Relaxed crystal structures

MnSiF6 (P63/m), relaxed in r2SCAN+U:
{"group": "P6_3/m", "cell": {"a": 4.826, "c": 9.33}, "sites": [["Si", "2b", 0, 0, 0], ["Mn", "2c", "1/3", "2/3", 0.25], ["F", "12i", 0.2715, 0.2981, 0.1052]]}

MnSiF6 (R-3), relaxed in HSE06:
{"group": "R-3", "cell": {"a": 5.216, "c": 13.177}, "sites": [["Mn", "3a", 0, 0, 0], ["Si", "3b", 0, 0, 0.5], ["F", "18f", 0.2634, 0.3741, 0.0927]]}
